Relaxed structures from a DFT study of SiCl adsorbed on Si-terminated MnP-type RhSi(011) (axes b < a < c)

They can include metastable forms and reference structures, such as a clean host or a free molecule. Learned potentials proposed many of the starting structures, and made any amorphous part.

A slab (ClRh48Si49), relaxed in rev-vdW-DF2 with the first 48 atoms held:
98
Lattice="13.2151 0 0 -5.5688 11.9845 0 0 0 22.5" pbc="T T F"
Si 12.645 1.027 6
Si 5.431 1.414 6
Si 7.949 4.023 6
Si 0.735 4.41 6
Si 3.253 7.019 6
Si 9.255 7.406 6
Si -1.443 10.016 6
Si 4.559 10.403 6
Rh 10.353 0.718 6.726
Rh 1.421 2.201 6.726
Rh 5.657 3.714 6.726
Rh 9.94 5.197 6.726
Rh 0.961 6.71 6.726
Rh 5.244 8.194 6.726
Rh -3.735 9.707 6.726
Rh 0.548 11.19 6.726
Rh 3.475 0.243 6.992
Rh 7.711 1.756 6.992
Rh -1.221 3.239 6.992
Rh 3.015 4.752 6.992
Rh 7.298 6.235 6.992
Rh -1.681 7.748 6.992
Rh 2.602 9.231 6.992
Rh 6.838 10.744 6.992
Si 3.701 2.543 7.718
Si 9.702 2.93 7.718
Si -0.995 5.539 7.718
Si 5.006 5.926 7.718
Si 7.524 8.535 7.718
Si 0.31 8.922 7.718
Si 2.828 11.531 7.718
Si -4.386 11.918 7.718
Si 0.161 2.173 8.795
Si 6.162 2.559 8.795
Si 8.68 5.169 8.795
Si 1.466 5.556 8.795
Si 3.984 8.165 8.795
Si -3.23 8.552 8.795
Si -0.712 11.161 8.795
Si 5.289 11.548 8.795
Rh 6.848 0.35 9.521
Rh 11.084 1.863 9.521
Rh 2.152 3.346 9.521
Rh 6.388 4.859 9.521
Rh -2.544 6.343 9.521
Rh 1.692 7.856 9.521
Rh 5.975 9.339 9.521
Rh -3.004 10.852 9.521
Rh -0.478 4.392 9.738
Rh 3.756 5.92 9.737
Rh -0.948 8.914 9.739
Rh 3.349 10.387 9.735
Rh 7.572 11.909 9.739
Rh 4.237 1.424 9.769
Rh 8.447 2.893 9.754
Rh 8.041 7.384 9.765
Si 9.131 0.689 10.498
Si 1.936 1.085 10.493
Si 4.423 3.715 10.507
Si 10.438 4.087 10.503
Si -0.265 6.701 10.484
Si 5.753 7.082 10.512
Si 8.249 9.703 10.491
Si 1.06 10.08 10.484
Si 7.042 3.824 11.48
Si 5.656 0.488 11.667
Si 11.724 0.81 11.651
Si 0.929 3.471 11.663
Si 9.44 6.451 11.683
Si 2.335 6.792 11.669
Si 4.757 9.482 11.666
Si -2.371 9.802 11.665
Rh 3.342 0.199 12.294
Rh -1.399 3.203 12.271
Rh 3.044 4.572 12.287
Rh -1.681 7.577 12.273
Rh 2.46 9.174 12.271
Rh 6.844 10.595 12.292
Rh 7.153 6.126 12.362
Rh 0.728 1.19 12.516
Rh 7.674 1.644 12.488
Rh 0.328 5.643 12.504
Rh 4.561 7.179 12.528
Rh 8.843 8.645 12.507
Rh -0.145 10.168 12.504
Rh 4.13 11.671 12.542
Rh 5.101 2.67 12.613
Rh 9.183 4.146 12.692
Si 0.555 7.953 13.029
Si -4.133 10.957 13.042
Si 10.007 1.949 13.082
Si 2.734 2.359 13.07
Si -1.984 5.363 13.083
Si 6.545 8.361 13.062
Si 1.837 11.324 13.105
Si 5.224 4.993 13.153
Si 7.142 3.471 13.968
Cl 7.139 3.365 16.051

A slab (ClRh48Si49), relaxed in rev-vdW-DF2 with the first 48 atoms held:
98
Lattice="13.2151 0 0 -5.5688 11.9845 0 0 0 22.5" pbc="T T F"
Si 12.645 1.027 6
Si 5.431 1.414 6
Si 7.949 4.023 6
Si 0.735 4.41 6
Si 3.253 7.019 6
Si 9.255 7.406 6
Si -1.443 10.016 6
Si 4.559 10.403 6
Rh 10.353 0.718 6.726
Rh 1.421 2.201 6.726
Rh 5.657 3.714 6.726
Rh 9.94 5.197 6.726
Rh 0.961 6.71 6.726
Rh 5.244 8.194 6.726
Rh -3.735 9.707 6.726
Rh 0.548 11.19 6.726
Rh 3.475 0.243 6.992
Rh 7.711 1.756 6.992
Rh -1.221 3.239 6.992
Rh 3.015 4.752 6.992
Rh 7.298 6.235 6.992
Rh -1.681 7.748 6.992
Rh 2.602 9.231 6.992
Rh 6.838 10.744 6.992
Si 3.701 2.543 7.718
Si 9.702 2.93 7.718
Si -0.995 5.539 7.718
Si 5.006 5.926 7.718
Si 7.524 8.535 7.718
Si 0.31 8.922 7.718
Si 2.828 11.531 7.718
Si -4.386 11.918 7.718
Si 0.161 2.173 8.795
Si 6.162 2.559 8.795
Si 8.68 5.169 8.795
Si 1.466 5.556 8.795
Si 3.984 8.165 8.795
Si -3.23 8.552 8.795
Si -0.712 11.161 8.795
Si 5.289 11.548 8.795
Rh 6.848 0.35 9.521
Rh 11.084 1.863 9.521
Rh 2.152 3.346 9.521
Rh 6.388 4.859 9.521
Rh -2.544 6.343 9.521
Rh 1.692 7.856 9.521
Rh 5.975 9.339 9.521
Rh -3.004 10.852 9.521
Rh 4.218 1.396 9.738
Rh 8.453 2.923 9.737
Rh 3.748 5.918 9.739
Rh 8.045 7.39 9.735
Rh -0.947 8.913 9.739
Rh -0.478 4.388 9.767
Rh 3.365 10.412 9.769
Rh 7.574 11.88 9.753
Si 9.119 0.718 10.507
Si 1.919 1.09 10.504
Si 4.43 3.706 10.484
Si 10.449 4.086 10.512
Si -0.27 6.708 10.491
Si 5.756 7.084 10.484
Si 8.258 9.678 10.498
Si 1.064 10.074 10.493
Si 11.741 0.829 11.479
Si 5.625 0.475 11.663
Si 0.92 3.456 11.685
Si 7.031 3.798 11.669
Si 9.455 6.489 11.666
Si 2.325 6.806 11.665
Si 4.784 9.479 11.668
Si -2.364 9.799 11.651
Rh 3.298 0.207 12.271
Rh 7.739 1.577 12.286
Rh 3.015 4.582 12.273
Rh 7.157 6.179 12.271
Rh -1.674 7.601 12.293
Rh 2.471 9.189 12.294
Rh -1.366 3.128 12.372
Rh 5.024 2.647 12.504
Rh 9.257 4.186 12.529
Rh 0.325 5.649 12.507
Rh 4.552 7.174 12.504
Rh 8.826 8.675 12.543
Rh -0.144 10.179 12.516
Rh 6.802 10.634 12.489
Rh 4.23 11.663 12.619
Rh 0.667 1.151 12.696
Si 5.251 4.958 13.029
Si 0.565 7.961 13.043
Si 9.915 2.001 13.148
Si 2.714 2.368 13.083
Si -1.973 5.367 13.062
Si 6.534 8.329 13.105
Si -4.079 10.937 13.082
Si 1.861 11.348 13.069
Si 11.842 0.482 13.963
Cl 11.825 0.406 16.047

A slab (ClRh48Si49), relaxed in rev-vdW-DF2 with the first 48 atoms held:
98
Lattice="13.2151 0 0 -5.5688 11.9845 0 0 0 22.5" pbc="T T F"
Si 12.645 1.027 6
Si 5.431 1.414 6
Si 7.949 4.023 6
Si 0.735 4.41 6
Si 3.253 7.019 6
Si 9.255 7.406 6
Si -1.443 10.016 6
Si 4.559 10.403 6
Rh 10.353 0.718 6.726
Rh 1.421 2.201 6.726
Rh 5.657 3.714 6.726
Rh 9.94 5.197 6.726
Rh 0.961 6.71 6.726
Rh 5.244 8.194 6.726
Rh -3.735 9.707 6.726
Rh 0.548 11.19 6.726
Rh 3.475 0.243 6.992
Rh 7.711 1.756 6.992
Rh -1.221 3.239 6.992
Rh 3.015 4.752 6.992
Rh 7.298 6.235 6.992
Rh -1.681 7.748 6.992
Rh 2.602 9.231 6.992
Rh 6.838 10.744 6.992
Si 3.701 2.543 7.718
Si 9.702 2.93 7.718
Si -0.995 5.539 7.718
Si 5.006 5.926 7.718
Si 7.524 8.535 7.718
Si 0.31 8.922 7.718
Si 2.828 11.531 7.718
Si -4.386 11.918 7.718
Si 0.161 2.173 8.795
Si 6.162 2.559 8.795
Si 8.68 5.169 8.795
Si 1.466 5.556 8.795
Si 3.984 8.165 8.795
Si -3.23 8.552 8.795
Si -0.712 11.161 8.795
Si 5.289 11.548 8.795
Rh 6.848 0.35 9.521
Rh 11.084 1.863 9.521
Rh 2.152 3.346 9.521
Rh 6.388 4.859 9.521
Rh -2.544 6.343 9.521
Rh 1.692 7.856 9.521
Rh 5.975 9.339 9.521
Rh -3.004 10.852 9.521
Rh 4.22 1.398 9.736
Rh 8.437 2.915 9.727
Rh -0.475 4.391 9.717
Rh 3.746 5.915 9.739
Rh 8.049 7.392 9.739
Rh -0.954 8.912 9.734
Rh 3.357 10.393 9.741
Rh 7.578 11.916 9.752
Si 9.106 0.728 10.496
Si 1.92 1.096 10.493
Si 4.432 3.702 10.489
Si 10.429 4.089 10.467
Si -0.273 6.702 10.475
Si 5.758 7.073 10.483
Si 8.242 9.697 10.503
Si 1.055 10.075 10.482
Si 11.659 0.771 11.597
Si 0.958 3.455 11.628
Si 5.614 0.471 11.672
Si 7.035 3.771 11.679
Si 9.446 6.425 11.676
Si 2.321 6.788 11.667
Si 4.752 9.43 11.657
Si -2.393 9.781 11.667
Rh -1.308 3.142 12.195
Rh 3.272 0.192 12.253
Rh 7.719 1.561 12.303
Rh 3.014 4.571 12.279
Rh 7.154 6.15 12.261
Rh -1.688 7.558 12.264
Rh 2.436 9.156 12.263
Rh 6.832 10.563 12.305
Rh 5.007 2.637 12.509
Rh 9.274 4.093 12.507
Rh 0.322 5.628 12.479
Rh 4.548 7.147 12.502
Rh 8.84 8.626 12.517
Rh -0.171 10.16 12.496
Rh 4.143 11.597 12.45
Rh 0.647 1.164 12.702
Si 5.253 4.938 13.039
Si -1.977 5.305 13.044
Si 0.539 7.939 13.029
Si 2.701 2.35 13.09
Si 6.536 8.325 13.064
Si -4.159 10.93 13.078
Si 1.837 11.327 13.057
Si 9.954 1.873 13.318
Si 12.151 1.881 14.245
Cl -0.54 2.857 16.022

A slab (ClRh48Si49), relaxed in rev-vdW-DF2 with the first 48 atoms held:
98
Lattice="13.2151 0 0 -5.5688 11.9845 0 0 0 22.5" pbc="T T F"
Si 12.645 1.027 6
Si 5.431 1.414 6
Si 7.949 4.023 6
Si 0.735 4.41 6
Si 3.253 7.019 6
Si 9.255 7.406 6
Si -1.443 10.016 6
Si 4.559 10.403 6
Rh 10.353 0.718 6.726
Rh 1.421 2.201 6.726
Rh 5.657 3.714 6.726
Rh 9.94 5.197 6.726
Rh 0.961 6.71 6.726
Rh 5.244 8.194 6.726
Rh -3.735 9.707 6.726
Rh 0.548 11.19 6.726
Rh 3.475 0.243 6.992
Rh 7.711 1.756 6.992
Rh -1.221 3.239 6.992
Rh 3.015 4.752 6.992
Rh 7.298 6.235 6.992
Rh -1.681 7.748 6.992
Rh 2.602 9.231 6.992
Rh 6.838 10.744 6.992
Si 3.701 2.543 7.718
Si 9.702 2.93 7.718
Si -0.995 5.539 7.718
Si 5.006 5.926 7.718
Si 7.524 8.535 7.718
Si 0.31 8.922 7.718
Si 2.828 11.531 7.718
Si -4.386 11.918 7.718
Si 0.161 2.173 8.795
Si 6.162 2.559 8.795
Si 8.68 5.169 8.795
Si 1.466 5.556 8.795
Si 3.984 8.165 8.795
Si -3.23 8.552 8.795
Si -0.712 11.161 8.795
Si 5.289 11.548 8.795
Rh 6.848 0.35 9.521
Rh 11.084 1.863 9.521
Rh 2.152 3.346 9.521
Rh 6.388 4.859 9.521
Rh -2.544 6.343 9.521
Rh 1.692 7.856 9.521
Rh 5.975 9.339 9.521
Rh -3.004 10.852 9.521
Rh 4.221 1.393 9.735
Rh 8.446 2.92 9.735
Rh -0.475 4.394 9.733
Rh 3.748 5.921 9.738
Rh 8.042 7.387 9.728
Rh -0.948 8.915 9.737
Rh 3.353 10.397 9.745
Rh 7.567 11.891 9.779
Si 9.136 0.713 10.493
Si 1.938 1.086 10.492
Si 4.43 3.704 10.483
Si 10.448 4.089 10.488
Si -0.27 6.705 10.489
Si 5.756 7.077 10.476
Si 8.264 9.684 10.474
Si 1.059 10.072 10.492
Si 11.713 0.826 11.636
Si 4.756 9.466 11.627
Si 5.628 0.471 11.66
Si 0.925 3.481 11.664
Si 7.02 3.786 11.664
Si 9.444 6.49 11.664
Si 2.308 6.807 11.663
Si -2.378 9.806 11.66
Rh 3.332 0.189 12.289
Rh 7.735 1.569 12.277
Rh -1.376 3.186 12.278
Rh 3.023 4.593 12.268
Rh 7.147 6.165 12.26
Rh -1.685 7.6 12.279
Rh 2.457 9.177 12.283
Rh 0.721 1.18 12.505
Rh 5.026 2.646 12.505
Rh 9.239 4.186 12.509
Rh 0.319 5.657 12.513
Rh 4.541 7.166 12.492
Rh 8.812 8.679 12.517
Rh -0.151 10.166 12.515
Rh 6.782 10.615 12.508
Rh 4.164 11.627 12.667
Si 9.935 1.999 13.044
Si 2.72 2.367 13.04
Si 5.251 4.951 13.038
Si -1.983 5.367 13.048
Si 0.553 7.958 13.06
Si 6.53 8.301 13.056
Si -4.105 10.964 13.067
Si 1.821 11.338 13.085
Si 5.602 11.244 14.451
Cl 12.109 0.758 15.622

A slab (ClRh48Si49), relaxed in rev-vdW-DF2 with the first 48 atoms held:
98
Lattice="13.2151 0 0 -5.5688 11.9845 0 0 0 22.5" pbc="T T F"
Si 12.645 1.027 6
Si 5.431 1.414 6
Si 7.949 4.023 6
Si 0.735 4.41 6
Si 3.253 7.019 6
Si 9.255 7.406 6
Si -1.443 10.016 6
Si 4.559 10.403 6
Rh 10.353 0.718 6.726
Rh 1.421 2.201 6.726
Rh 5.657 3.714 6.726
Rh 9.94 5.197 6.726
Rh 0.961 6.71 6.726
Rh 5.244 8.194 6.726
Rh -3.735 9.707 6.726
Rh 0.548 11.19 6.726
Rh 3.475 0.243 6.992
Rh 7.711 1.756 6.992
Rh -1.221 3.239 6.992
Rh 3.015 4.752 6.992
Rh 7.298 6.235 6.992
Rh -1.681 7.748 6.992
Rh 2.602 9.231 6.992
Rh 6.838 10.744 6.992
Si 3.701 2.543 7.718
Si 9.702 2.93 7.718
Si -0.995 5.539 7.718
Si 5.006 5.926 7.718
Si 7.524 8.535 7.718
Si 0.31 8.922 7.718
Si 2.828 11.531 7.718
Si -4.386 11.918 7.718
Si 0.161 2.173 8.795
Si 6.162 2.559 8.795
Si 8.68 5.169 8.795
Si 1.466 5.556 8.795
Si 3.984 8.165 8.795
Si -3.23 8.552 8.795
Si -0.712 11.161 8.795
Si 5.289 11.548 8.795
Rh 6.848 0.35 9.521
Rh 11.084 1.863 9.521
Rh 2.152 3.346 9.521
Rh 6.388 4.859 9.521
Rh -2.544 6.343 9.521
Rh 1.692 7.856 9.521
Rh 5.975 9.339 9.521
Rh -3.004 10.852 9.521
Rh 4.225 1.402 9.738
Rh 8.439 2.918 9.728
Rh -0.475 4.393 9.734
Rh 3.745 5.919 9.749
Rh 8.049 7.383 9.72
Rh -0.949 8.913 9.739
Rh 3.349 10.38 9.74
Rh 7.568 11.906 9.736
Si 5.769 7.069 10.448
Si 9.123 0.71 10.475
Si 1.928 1.088 10.479
Si 4.45 3.714 10.505
Si 10.442 4.079 10.474
Si -0.276 6.697 10.483
Si 8.249 9.69 10.48
Si 1.059 10.07 10.493
Si 6.96 3.784 11.649
Si 9.431 6.451 11.648
Si 2.291 6.799 11.615
Si 5.6 0.467 11.665
Si 11.697 0.78 11.661
Si 0.9 3.449 11.656
Si 4.734 9.415 11.674
Si -2.395 9.77 11.666
Rh 7.122 6.134 12.203
Rh 3.3 0.158 12.26
Rh 7.697 1.579 12.252
Rh -1.397 3.161 12.259
Rh 2.932 4.555 12.285
Rh -1.692 7.563 12.266
Rh 2.438 9.145 12.293
Rh 6.815 10.539 12.252
Rh 0.706 1.157 12.498
Rh 5.004 2.646 12.507
Rh 9.213 4.162 12.485
Rh 0.314 5.643 12.516
Rh 4.515 7.104 12.514
Rh 8.818 8.618 12.5
Rh -0.165 10.153 12.504
Rh 4.131 11.617 12.486
Si 9.923 1.945 13.029
Si -2 5.334 13.042
Si -4.173 10.922 13.037
Si 1.83 11.333 13.038
Si 2.705 2.325 13.075
Si 0.528 7.943 13.054
Si 6.513 8.282 13.096
Si 5.537 4.836 13.475
Si 3.456 5.794 14.157
Cl 2.569 5.936 16.02

A slab (ClRh48Si49), relaxed in rev-vdW-DF2 with the first 48 atoms held:
98
Lattice="13.2151 0 0 -5.5688 11.9845 0 0 0 22.5" pbc="T T F"
Si 12.645 1.027 6
Si 5.431 1.414 6
Si 7.949 4.023 6
Si 0.735 4.41 6
Si 3.253 7.019 6
Si 9.255 7.406 6
Si -1.443 10.016 6
Si 4.559 10.403 6
Rh 10.353 0.718 6.726
Rh 1.421 2.201 6.726
Rh 5.657 3.714 6.726
Rh 9.94 5.197 6.726
Rh 0.961 6.71 6.726
Rh 5.244 8.194 6.726
Rh -3.735 9.707 6.726
Rh 0.548 11.19 6.726
Rh 3.475 0.243 6.992
Rh 7.711 1.756 6.992
Rh -1.221 3.239 6.992
Rh 3.015 4.752 6.992
Rh 7.298 6.235 6.992
Rh -1.681 7.748 6.992
Rh 2.602 9.231 6.992
Rh 6.838 10.744 6.992
Si 3.701 2.543 7.718
Si 9.702 2.93 7.718
Si -0.995 5.539 7.718
Si 5.006 5.926 7.718
Si 7.524 8.535 7.718
Si 0.31 8.922 7.718
Si 2.828 11.531 7.718
Si -4.386 11.918 7.718
Si 0.161 2.173 8.795
Si 6.162 2.559 8.795
Si 8.68 5.169 8.795
Si 1.466 5.556 8.795
Si 3.984 8.165 8.795
Si -3.23 8.552 8.795
Si -0.712 11.161 8.795
Si 5.289 11.548 8.795
Rh 6.848 0.35 9.521
Rh 11.084 1.863 9.521
Rh 2.152 3.346 9.521
Rh 6.388 4.859 9.521
Rh -2.544 6.343 9.521
Rh 1.692 7.856 9.521
Rh 5.975 9.339 9.521
Rh -3.004 10.852 9.521
Rh -0.478 4.392 9.738
Rh 3.757 5.92 9.737
Rh -0.947 8.914 9.739
Rh 3.349 10.387 9.735
Rh 7.572 11.909 9.739
Rh 4.237 1.424 9.769
Rh 8.447 2.892 9.753
Rh 8.041 7.384 9.767
Si 9.131 0.689 10.498
Si 1.937 1.085 10.493
Si 4.423 3.714 10.507
Si 10.438 4.086 10.503
Si -0.266 6.702 10.484
Si 5.753 7.082 10.512
Si 8.249 9.704 10.491
Si 1.06 10.08 10.485
Si 7.045 3.825 11.478
Si 5.658 0.491 11.668
Si 11.724 0.81 11.651
Si 0.928 3.471 11.663
Si 9.44 6.452 11.684
Si 2.335 6.795 11.669
Si 4.759 9.485 11.666
Si -2.37 9.803 11.665
Rh 3.344 0.201 12.294
Rh -1.398 3.204 12.271
Rh 3.043 4.574 12.286
Rh -1.681 7.578 12.273
Rh 2.461 9.176 12.272
Rh 6.845 10.597 12.293
Rh 7.153 6.123 12.371
Rh 0.729 1.19 12.516
Rh 7.675 1.647 12.491
Rh 0.328 5.644 12.504
Rh 4.561 7.182 12.529
Rh 8.844 8.646 12.507
Rh -0.144 10.17 12.504
Rh 4.13 11.672 12.543
Rh 5.103 2.675 12.619
Rh 9.186 4.148 12.696
Si 0.555 7.954 13.029
Si -4.131 10.958 13.043
Si 10.009 1.949 13.083
Si 2.734 2.36 13.069
Si 5.219 4.997 13.147
Si -1.982 5.365 13.083
Si 6.546 8.363 13.062
Si 1.838 11.326 13.106
Si 7.146 3.483 13.963
Cl 7.129 3.416 16.047
